Relaxed surfaces of EuY (P-3m1)

Miller indices refer to the conventional cell with roughly a = 3.7 Å, c = 12.1 Å. A slab's termination, or an adsorbate's site, needn't be the most stable one. Unless it was free, the lattice is the bulk crystal's, which may come from another functional.

A (0001) slab (2 Eu and 2 Y atoms, net moment 17.2 μB), relaxed in r2SCAN:
4
Lattice="3.7603 0 0 -1.8802 3.2565 0 0 0 24.3955" pbc="T T F"
Eu 0 2.171 7.704
Y 1.88 1.086 10.745
Y 0 2.171 13.651
Eu 1.88 1.086 16.692

A (10-12) slab (8 Eu and 8 Y atoms, net moment 64.4 μB), relaxed in r2SCAN with the first 4 atoms held:
16
Lattice="3.7603 0 0 0 13.6875 0 0 0 26.536" pbc="T T F"
Eu 1.88 6.641 13.007
Y 0 13.615 13.078
Y 1.88 2.913 13.458
Eu 0 9.887 13.529
Eu 0 0.661 7.426
Y 1.88 3.854 7.975
Eu 0 7.86 9.801
Y 1.88 1.417 10.379
Eu 1.88 11.455 10.35
Y 0 4.343 10.816
Y 1.88 12.185 15.72
Y 0 1.423 16.157
Eu 0 5.073 16.186
Eu 1.88 8.668 16.735
Y 0 12.674 18.561
Eu 1.88 2.18 19.11

A (01-12) slab (8 Eu and 8 Y atoms, net moment 63.8 μB), relaxed in r2SCAN:
16
Lattice="3.7603 0 0 0 13.6875 0 0 0 24.6265" pbc="T T F"
Eu 1.88 11.618 7.731
Eu 1.88 1.983 7.976
Y 0 5.133 8.016
Y 0 8.642 8.572
Eu 0 13.386 10.488
Y 1.88 6.624 10.675
Eu 0 3.401 11.094
Y 1.88 10.184 11.162
Eu 1.88 1.248 13.533
Y 0 8.152 13.465
Y 0 11.712 13.951
Eu 1.88 4.95 14.139
Y 1.88 9.694 16.054
Y 1.88 13.203 16.611
Eu 0 2.665 16.65
Eu 0 6.719 16.895

A (01-11) slab (8 Eu and 8 Y atoms, net moment 60.9 μB), relaxed in r2SCAN:
16
Lattice="3.7603 0 0 -1.8802 12.4713 0 0 0 26.6714" pbc="T T F"
Eu 0 10.282 7.857
Y 1.88 7.182 8.022
Eu 1.88 1.878 8.851
Y 0 4.965 9.859
Y 0 8.281 10.879
Eu 1.88 11.598 10.919
Eu 0 2.564 12.38
Y 1.88 5.847 12.726
Y 1.88 9.176 13.945
Eu 0 12.459 14.292
Eu 1.88 3.424 15.752
Y 0 6.741 15.792
Y 0 10.057 16.813
Eu 0 0.673 17.82
Y 1.88 7.84 18.65
Eu 0 4.741 18.815

A (10-16) slab (14 Eu and 14 Y atoms, net moment 111.9 μB), relaxed in r2SCAN:
28
Lattice="3.7603 0 0 0 22.95 0 0 0 30.4698" pbc="T T F"
Eu 1.88 22.876 7.833
Y 1.88 3.197 9.446
Eu 0 20.103 9.419
Y 0 0.525 11.005
Eu 1.88 17.28 11.074
Y 0 5.487 11.274
Eu 0 9.342 12.403
Y 1.88 20.712 12.626
Eu 0 14.387 12.682
Y 1.88 2.859 12.854
Y 0 17.961 14.229
Eu 1.88 6.451 14.253
Y 0 0.165 14.617
Eu 1.88 11.763 14.593
Eu 0 3.64 15.877
Y 1.88 15.237 15.853
Eu 0 8.951 16.217
Y 1.88 20.392 16.241
Y 0 12.544 17.616
Eu 1.88 1.016 17.788
Y 0 17.641 17.844
Eu 1.88 6.06 18.067
Y 1.88 9.915 19.196
Eu 0 21.073 19.396
Y 1.88 14.877 19.465
Y 0 12.205 21.024
Eu 1.88 18.249 21.051
Eu 0 15.477 22.637

A (11-21) slab (12 Eu and 12 Y atoms, net moment 94.9 μB), relaxed in r2SCAN with the first 10 atoms held:
24
Lattice="6.513 0 0 3.2565 12.1845 0 0 0 26.127" pbc="T T F"
Eu 7.599 10.071 10.966
Eu 2.171 0.953 11.445
Y 4.342 3.98 11.918
Y 2.171 6.754 12.351
Eu 4.342 9.781 12.824
Eu 5.428 0.663 13.303
Y 1.086 3.69 13.776
Y 5.428 6.463 14.209
Eu 7.599 9.491 14.682
Eu 2.171 0.372 15.161
Eu 1.848 2.54 7.383
Y 4.627 4.745 8.461
Y 1.914 7.119 8.822
Eu 4.655 10.128 8.772
Eu 5.216 1.218 9.333
Y 7.555 4.23 10.337
Y 5.429 7.081 10.723
Y 4.34 3.363 15.404
Y 2.215 6.214 15.79
Eu 4.553 9.226 16.794
Y 1.343 3.325 17.305
Eu 5.115 0.316 17.355
Y 5.142 5.698 17.666
Eu 7.922 7.903 18.744

A (10-14) slab (10 Eu and 10 Y atoms, net moment 77.9 μB), relaxed in r2SCAN:
20
Lattice="3.7603 0 0 0 17.7371 0 0 0 27.1795" pbc="T T F"
Eu 1.88 0.258 7.831
Y 1.88 3.795 8.672
Eu 0 15.41 9.855
Y 0 6.422 10.06
Eu 0 10.467 10.501
Y 0 1.457 10.711
Y 1.88 4.12 12.064
Eu 1.88 13.208 12.272
Eu 1.88 7.96 12.814
Y 1.88 16.875 12.852
Y 0 1.859 14.328
Eu 0 10.774 14.366
Eu 0 5.525 14.908
Y 0 14.613 15.115
Y 1.88 17.276 16.469
Eu 1.88 8.266 16.678
Y 1.88 12.312 17.12
Eu 1.88 3.324 17.325
Y 0 14.938 18.507
Eu 0 0.738 19.348

A (13-42) slab (24 Eu and 24 Y atoms, net moment 184.1 μB), relaxed in r2SCAN:
48
Lattice="13.558 0 0 6.2575 12.1734 0 0 0 26.2971" pbc="T T F"
Eu 18.458 9.713 7.756
Y 15.807 7.07 8.066
Eu 2.271 1.924 8.275
Eu 14.366 10.306 8.479
Y 12.142 7.336 8.822
Eu 11.892 1.814 9.092
Y 4.754 4.904 9.052
Eu 10.517 10.637 9.461
Y 8.142 7.495 9.63
Eu 7.996 2.068 9.949
Y 14.187 4.765 9.915
Eu 6.923 11.007 10.523
Y 10.42 4.987 10.706
Y 4.736 7.845 10.708
Eu 16.757 11.159 11.208
Eu 4.593 1.957 11.27
Y 14.645 7.939 11.273
Y 6.814 5.11 11.731
Eu 14.537 2.089 12.139
Y 10.902 8.106 12.121
Eu 13.121 11.284 12.205
Y 3.166 5.214 12.3
Eu 10.836 2.252 12.954
Y 7.356 8.263 13.131
Y 12.981 5.385 13.166
Eu 9.5 11.396 13.343
Y 17.171 8.433 13.997
Eu 7.216 2.363 14.093
Y 9.435 5.542 14.176
Eu 19.357 11.559 14.158
Y 13.523 8.538 14.566
Y 5.692 5.708 15.024
Eu 15.744 11.69 15.027
Eu 3.58 2.488 15.089
Y 15.601 5.802 15.589
Y 9.917 8.66 15.591
Eu 13.414 2.641 15.774
Eu 12.341 11.58 16.348
Y 6.15 8.883 16.383
Y 12.195 6.153 16.667
Eu 9.82 3.011 16.836
Y 15.583 8.743 17.245
Eu 8.445 11.834 17.205
Y 8.195 6.311 17.475
Eu 5.971 3.342 17.818
Eu 18.066 11.723 18.022
Y 4.53 6.578 18.231
Eu 15.437 3.935 18.541

A (20-23) slab (28 Eu and 28 Y atoms, net moment 211.2 μB), relaxed in r2SCAN with the first 20 atoms held:
56
Lattice="3.7603 0 0 0 51.9675 0 0 0 26.0709" pbc="T T F"
Eu 1.88 21.281 11.446
Eu 0 47.265 11.446
Eu 0 24.564 11.607
Eu 1.88 50.548 11.607
Y 0 14.616 12.256
Y 1.88 17.625 12.306
Y 1.88 40.6 12.256
Y 0 43.609 12.306
Eu 1.88 7.677 12.955
Eu 0 33.661 12.955
Eu 0 10.96 13.116
Eu 1.88 36.944 13.116
Y 0 1.012 13.765
Y 1.88 4.021 13.815
Y 1.88 26.996 13.765
Y 0 30.005 13.815
Eu 0 20.057 14.464
Eu 1.88 46.04 14.464
Eu 1.88 23.34 14.625
Eu 0 49.324 14.625
Y 0 3.489 7.927
Y 1.88 6.347 8.035
Eu 0 22.592 8.351
Eu 1.88 48.492 8.357
Eu 0 51.766 8.426
Eu 1.88 25.939 8.501
Y 1.88 15.845 9.395
Y 0 41.832 9.379
Y 0 18.784 9.48
Y 1.88 44.765 9.481
Eu 1.88 34.917 9.828
Eu 0 8.858 9.944
Eu 1.88 12.187 9.959
Eu 0 38.151 9.998
Y 1.88 2.218 10.707
Y 0 5.247 10.877
Y 0 28.1 10.918
Y 1.88 31.159 10.98
Y 0 39.446 15.091
Y 1.88 13.39 15.194
Y 1.88 42.505 15.153
Y 0 16.419 15.364
Eu 0 6.45 16.112
Eu 1.88 9.779 16.127
Eu 1.88 32.454 16.073
Eu 0 35.688 16.243
Y 0 25.84 16.59
Y 1.88 51.821 16.59
Y 0 2.792 16.676
Y 1.88 28.773 16.692
Eu 1.88 18.839 17.645
Eu 0 44.666 17.57
Eu 0 22.113 17.713
Eu 1.88 48.013 17.72
Y 0 12.29 18.036
Y 1.88 15.148 18.144

A (01-16) slab (14 Eu and 14 Y atoms, net moment 113 μB), relaxed in r2SCAN:
28
Lattice="3.7603 0 0 0 22.95 0 0 0 31.0392" pbc="T T F"
Eu 0 7.233 7.96
Eu 1.88 10.132 9.342
Y 1.88 5.085 10.069
Eu 0 12.832 11.106
Y 1.88 1.763 11.356
Y 0 7.735 11.593
Eu 1.88 15.682 12.745
Eu 0 21.925 12.767
Y 0 4.379 12.894
Y 1.88 10.424 13.216
Eu 0 18.395 14.423
Y 1.88 7.09 14.574
Y 0 13.168 14.805
Eu 1.88 1.719 14.915
Eu 1.88 21.231 16.124
Y 0 9.782 16.234
Y 1.88 15.86 16.465
Eu 0 4.555 16.616
Y 1.88 12.526 17.823
Y 0 18.571 18.145
Eu 0 1.025 18.272
Eu 1.88 7.268 18.294
Y 0 15.215 19.447
Y 1.88 21.187 19.684
Eu 0 10.118 19.933
Y 1.88 17.865 20.97
Eu 1.88 12.818 21.698
Eu 0 15.717 23.079

A (10-13) slab (10 Eu and 10 Y atoms, net moment 73.7 μB), relaxed in r2SCAN:
20
Lattice="3.7603 0 0 1.8802 15.5039 0 0 0 26.9908" pbc="T T F"
Eu 1.88 0.404 7.766
Y 1.88 4.16 8.158
Eu 3.76 10.985 8.977
Y 3.76 6.961 9.063
Eu 1.88 14.008 10.295
Y 3.76 2.195 10.509
Y 1.88 5.06 11.502
Eu 1.88 8.856 11.622
Eu 3.76 11.897 12.748
Y 1.88 0.18 13.024
Y 3.76 3.012 13.967
Eu 3.76 6.798 14.243
Eu 1.88 9.839 15.369
Y 1.88 13.635 15.489
Y 1.88 0.997 16.482
Eu 1.88 4.688 16.696
Y 3.76 11.735 17.928
Eu 3.76 7.711 18.013
Y 1.88 14.536 18.832
Eu 3.76 2.788 19.224

A (13-41) slab (24 Eu and 24 Y atoms, net moment 187.3 μB), relaxed in r2SCAN:
48
Lattice="12.6122 0 0 3.9239 12.9777 0 0 0 26.1777" pbc="T T F"
Eu 11.738 5.376 7.934
Eu 5.436 9.954 7.885
Y 10.016 8.726 8.243
Eu 2.145 1.116 8.665
Eu 13.703 9.037 8.732
Y 7.224 6.684 8.814
Y 11.371 12.21 8.804
Eu 3.425 4.831 9.475
Eu 14.911 12.811 9.624
Y 8.676 3.031 9.674
Y 8.269 11.196 9.732
Y 5.499 1.667 10.474
Eu 12.288 3.229 10.848
Y 9.894 6.17 10.805
Eu 4.272 8.034 10.876
Y 11.028 9.747 11.35
Y 6.588 5.023 11.567
Eu 13.399 6.697 11.64
Eu 5.321 11.577 11.58
Y 7.737 8.536 11.992
Y 8.213 0.299 12.135
Eu 14.52 10.304 12.504
Eu 2.636 2.053 12.571
Y 8.87 12.1 12.974
Y 9.348 3.638 13.204
Eu 11.658 0.707 13.607
Eu 3.698 5.434 13.674
Y 6.081 2.462 14.043
Y 10.481 7.202 14.186
Eu 4.818 9.041 14.538
Eu 12.897 4.161 14.598
Y 11.63 10.715 14.61
Y 7.19 5.991 14.828
Eu 13.946 7.704 15.302
Eu 5.93 12.508 15.33
Y 8.323 9.568 15.372
Y 8.795 1.093 15.704
Y 9.948 4.542 16.446
Y 9.542 12.707 16.504
Eu 3.307 2.927 16.554
Eu 14.792 10.907 16.702
Y 6.847 3.528 17.374
Eu 4.515 6.701 17.445
Y 10.994 9.053 17.364
Eu 12.148 1.644 17.513
Y 8.202 7.011 17.934
Eu 6.479 10.362 18.244
Eu 12.782 5.784 18.292

A (13-41) slab (36 Eu and 36 Y atoms, net moment 275.9 μB), relaxed in r2SCAN:
72
Lattice="12.6122 0 0 3.9239 12.9777 0 0 0 31.5817" pbc="T T F"
Eu 11.572 5.19 7.898
Eu 5.768 9.805 7.865
Eu 2.138 1.09 8.618
Y 7.197 6.225 8.627
Y 9.604 8.677 8.557
Eu 13.618 9.179 8.769
Y 11.374 12.211 8.84
Eu 3.378 4.764 9.475
Eu 14.859 12.81 9.586
Y 8.73 2.931 9.774
Y 8.279 11.393 9.91
Y 5.527 1.689 10.502
Eu 4.335 8.001 10.722
Eu 12.326 3.219 10.793
Y 9.857 6.071 10.809
Eu 13.341 6.743 11.502
Y 11.038 9.798 11.451
Y 6.59 4.999 11.584
Eu 5.24 11.561 11.566
Y 7.77 8.536 11.948
Y 8.19 0.256 12.218
Eu 2.638 1.971 12.493
Eu 14.482 10.258 12.459
Y 8.879 12.059 13.14
Y 9.347 3.636 13.251
Eu 11.662 0.779 13.462
Eu 3.634 5.422 13.486
Y 6.075 2.517 14.025
Y 10.449 7.21 14.062
Eu 12.812 4.26 14.4
Eu 4.876 8.922 14.361
Y 7.208 6.009 14.847
Y 11.611 10.68 14.945
Eu 13.957 7.755 15.268
Eu 5.922 12.422 15.365
Y 8.33 9.507 15.714
Y 8.767 1.123 15.867
Eu 15.099 11.185 16.217
Eu 3.14 2.874 16.313
Y 9.409 12.927 16.637
Y 9.889 4.62 16.734
Eu 12.221 1.707 17.221
Eu 4.285 6.37 17.182
Y 6.648 3.42 17.519
Y 11.022 8.112 17.557
Eu 13.462 5.207 18.095
Eu 5.435 9.851 18.12
Y 7.75 6.993 18.331
Y 12.141 11.548 18.441
Eu 2.615 0.371 19.123
Eu 14.459 8.658 19.088
Y 8.907 10.373 19.364
Y 9.327 2.093 19.634
Y 10.507 5.63 19.998
Eu 15.78 12.046 20.016
Y 6.058 0.831 20.13
Eu 3.756 3.886 20.08
Y 7.24 4.558 20.773
Eu 4.771 7.41 20.789
Eu 12.762 2.628 20.86
Y 11.57 8.94 21.079
Y 12.741 12.214 21.672
Y 8.367 7.699 21.808
Eu 6.162 10.797 21.996
Eu 13.719 5.865 22.106
Y 9.647 11.396 22.742
Eu 3.479 1.45 22.813
Y 7.493 1.952 23.024
Y 9.9 4.404 22.954
Eu 14.959 9.54 22.964
Eu 11.329 0.824 23.717
Eu 5.524 5.439 23.684

A (03-32) slab (20 Eu and 20 Y atoms, net moment 153.2 μB), relaxed in r2SCAN:
40
Lattice="3.7603 0 0 0 36.6984 0 0 0 26.6409" pbc="T T F"
Y 1.88 7.153 8.013
Eu 0 10.269 8.026
Eu 1.88 1.68 8.743
Y 0 19.821 8.919
Eu 1.88 22.908 9.184
Eu 0 14.073 9.338
Y 0 4.734 9.714
Y 1.88 32.312 10.302
Y 1.88 17.321 10.356
Eu 0 35.496 10.612
Eu 1.88 26.615 10.744
Y 0 8.007 10.91
Eu 1.88 11.26 11.145
Y 0 29.813 11.763
Y 1.88 20.499 11.887
Eu 0 2.185 12.116
Eu 0 23.779 12.446
Y 1.88 5.453 12.604
Eu 1.88 14.649 12.732
Y 0 32.982 13.277
Y 0 17.875 13.363
Eu 1.88 36.209 13.909
Y 1.88 8.706 14.037
Eu 0 27.079 14.195
Eu 0 11.974 14.524
Y 1.88 30.359 14.754
Y 0 21.045 14.878
Eu 1.88 2.899 15.495
Y 0 6.152 15.731
Eu 1.88 24.242 15.896
Eu 0 15.362 16.029
Y 1.88 18.545 16.339
Y 1.88 33.537 16.285
Y 0 9.425 16.927
Eu 0 0.086 17.303
Eu 1.88 27.95 17.456
Y 0 31.036 17.722
Eu 1.88 12.479 17.898
Eu 0 3.891 18.615
Y 1.88 7.006 18.628

A (10-10) slab (8 Eu and 8 Y atoms, net moment 60.9 μB), relaxed in r2SCAN:
16
Lattice="3.7603 0 0 0 12.0386 0 0 0 26.3151" pbc="T T F"
Eu 1.88 1.785 7.485
Y 1.88 7.233 7.972
Eu 0 10.436 8.696
Y 0 4.554 9.069
Eu 0 1.48 10.846
Y 0 7.451 11.007
Eu 1.88 10.508 12.05
Y 1.88 4.602 12.081
Y 1.88 7.437 14.234
Eu 1.88 1.531 14.266
Y 0 4.588 15.308
Eu 0 10.559 15.469
Y 0 7.484 17.246
Eu 0 1.602 17.619
Y 1.88 4.806 18.343
Eu 1.88 10.254 18.83

A (01-19) slab (18 Eu and 18 Y atoms, net moment 139.9 μB), relaxed in r2SCAN with the first 16 atoms held:
36
Lattice="3.7603 0 0 -1.8802 31.6848 0 0 0 29.4996" pbc="T T F"
Y 1.88 9.849 12.627
Eu 0 18.042 12.679
Eu 0 27.254 13.108
Y 0 3.762 13.161
Y 0 12.861 13.864
Eu 1.88 21.054 13.917
Eu 1.88 30.266 14.346
Y 1.88 6.774 14.398
Y 1.88 15.874 15.101
Eu 0 24.067 15.154
Eu 1.88 1.594 15.583
Y 0 9.787 15.635
Y 0 18.886 16.339
Eu 1.88 27.079 16.391
Eu 0 4.606 16.82
Y 1.88 12.799 16.873
Eu 0 5.453 7.797
Eu 1.88 8.782 8.799
Y 0 1.22 9.101
Eu 0 11.888 10.16
Y 1.88 3.892 10.358
Y 1.88 29.765 10.744
Y 0 6.868 11.385
Eu 1.88 14.993 11.478
Eu 1.88 24.18 11.797
Y 1.88 0.784 12.015
Y 1.88 21.864 17.484
Eu 0 30.153 17.702
Eu 1.88 7.655 18.022
Y 0 15.78 18.114
Y 0 24.567 18.755
Y 1.88 18.756 19.142
Eu 0 10.76 19.339
Y 0 21.428 20.399
Eu 1.88 13.866 20.7
Eu 0 17.195 21.703

A (02-23) slab (14 Eu and 14 Y atoms, net moment 108.9 μB), relaxed in r2SCAN with the first 12 atoms held:
28
Lattice="3.7603 0 0 -1.8802 25.9838 0 0 0 25.3577" pbc="T T F"
Eu 1.88 11.758 10.748
Y 0 8.511 10.894
Y 0 18.698 11.446
Eu 1.88 15.45 11.593
Eu 1.88 25.362 12.256
Y 0 22.115 12.403
Y 1.88 6.318 12.955
Eu 0 3.07 13.101
Eu 0 12.983 13.765
Y 1.88 9.735 13.911
Y 1.88 19.922 14.464
Eu 0 16.674 14.61
Eu 0 10.279 7.744
Y 1.88 7.235 8.166
Eu 0 14.302 8.394
Y 1.88 17.447 8.682
Eu 0 23.957 9.214
Y 1.88 20.917 9.577
Eu 1.88 1.775 9.932
Y 0 5.124 10.161
Y 1.88 23.309 15.197
Eu 1.88 0.674 15.426
Y 0 7.515 15.781
Eu 1.88 4.475 16.144
Y 0 10.986 16.676
Eu 1.88 14.13 16.964
Y 0 21.198 17.192
Eu 1.88 18.153 17.614
